Relaxed surfaces of Ti2ReB2 (P4/mbm)

Miller indices refer to the conventional cell with roughly a = 5.9 Å, c = 3.2 Å. A slab's termination, or an adsorbate's site, needn't be the most stable one. Unless it was free, the lattice is the bulk crystal's, which may come from another functional.

A (201) slab (16 B, 8 Re and 16 Ti atoms), relaxed in RPBE:
40
Lattice="5.9714 0 0 0 8.7501 0 0 0 22.1964" pbc="T T F"
B 5.243 1.865 7.488
B 3.714 6.24 7.488
Ti 4.121 3.909 7.573
Ti 4.836 8.284 7.573
Re 3.035 1.444 7.876
Re 5.922 5.819 7.876
Ti 1.014 3.33 8.141
Ti 1.972 7.705 8.141
B 0.655 1.013 8.184
B 2.331 5.388 8.184
B 5.32 4.232 9.534
B 3.638 8.607 9.534
Ti 4.9 1.885 9.751
Ti 4.057 6.26 9.751
Re 2.987 3.788 9.973
Re 5.97 8.163 9.973
Ti 1.904 1.322 10.291
Ti 1.082 5.697 10.291
B 0.646 3.361 10.473
B 2.34 7.736 10.473
B 3.631 2.214 11.723
B 5.326 6.589 11.723
Ti 4.889 4.253 11.905
Ti 4.068 8.628 11.905
Re 0.002 1.787 12.224
Re 2.984 6.162 12.224
Ti 1.914 3.69 12.445
Ti 1.071 8.065 12.445
B 2.334 1.343 12.662
B 0.652 5.718 12.662
B 5.316 0.187 14.012
B 3.641 4.562 14.012
Ti 3.999 2.244 14.055
Ti 4.958 6.62 14.055
Re 0.05 4.131 14.32
Re 2.936 8.506 14.32
Ti 1.135 1.666 14.623
Ti 1.851 6.041 14.623
B 2.258 3.709 14.708
B 0.728 8.084 14.708

A (201) slab with O added as an adsorbate (16 B, 1 O, 8 Re and 16 Ti atoms), relaxed in RPBE with the first 20 atoms held:
41
Lattice="5.9714 0 0 0 8.7501 0 0 0 22.1964" pbc="T T F"
B 5.243 1.865 6.238
B 3.714 6.24 6.238
Ti 4.121 3.909 6.323
Ti 4.836 8.284 6.323
Re 3.035 1.444 6.626
Re 5.922 5.819 6.626
B 0.655 1.013 6.934
Ti 1.014 3.33 6.891
B 2.331 5.388 6.934
Ti 1.972 7.705 6.891
B 5.32 4.232 8.284
B 3.638 8.607 8.284
Ti 4.9 1.885 8.501
Ti 4.057 6.26 8.501
Re 2.987 3.788 8.723
Re 5.97 8.163 8.723
Ti 1.904 1.322 9.041
Ti 1.082 5.697 9.041
B 0.646 3.361 9.223
B 2.34 7.736 9.223
B 3.634 2.205 10.504
B 5.329 6.588 10.46
Ti 4.896 4.253 10.658
Ti 4.068 8.631 10.658
Re 0 1.787 10.98
Re 2.989 6.157 10.965
Ti 1.911 3.686 11.18
Ti 1.077 8.071 11.193
B 2.331 1.334 11.437
B 0.65 5.716 11.402
B 5.324 0.117 12.681
B 3.606 4.574 12.717
Ti 4.978 6.602 12.789
Ti 4.025 2.209 12.95
Re 0.053 4.122 13.073
Re 2.931 8.491 13.059
B 2.244 3.723 13.412
Ti 1.834 6.026 13.356
B 0.739 8.077 13.444
Ti 1.03 1.661 13.455
O 5.442 2.573 14.27

A (201) slab with O added as an adsorbate (16 B, 1 O, 8 Re and 16 Ti atoms), relaxed in RPBE with the first 20 atoms held:
41
Lattice="5.9714 0 0 0 8.7501 0 0 0 22.1964" pbc="T T F"
B 5.243 1.865 6.238
B 3.714 6.24 6.238
Ti 4.121 3.909 6.323
Ti 4.836 8.284 6.323
Re 3.035 1.444 6.626
Re 5.922 5.819 6.626
B 0.655 1.013 6.934
Ti 1.014 3.33 6.891
B 2.331 5.388 6.934
Ti 1.972 7.705 6.891
B 5.32 4.232 8.284
B 3.638 8.607 8.284
Ti 4.9 1.885 8.501
Ti 4.057 6.26 8.501
Re 2.987 3.788 8.723
Re 5.97 8.163 8.723
Ti 1.904 1.322 9.041
Ti 1.082 5.697 9.041
B 0.646 3.361 9.223
B 2.34 7.736 9.223
B 3.634 2.212 10.466
B 5.323 6.579 10.476
Ti 4.894 4.25 10.646
Ti 4.061 8.621 10.647
Re 0.009 1.778 10.974
Re 2.987 6.155 10.962
Ti 1.923 3.692 11.189
Ti 1.073 8.053 11.221
B 2.334 1.345 11.4
B 0.651 5.727 11.43
B 5.307 0.203 12.737
Ti 4.015 2.242 12.803
B 3.653 4.558 12.755
Ti 4.944 6.601 12.866
Re 0.051 4.06 13.031
Re 2.952 8.479 13
Ti 1.154 1.678 13.359
Ti 1.854 6.017 13.399
B 2.283 3.7 13.452
B 0.686 8.099 13.586
O 0.354 6.93 14.383
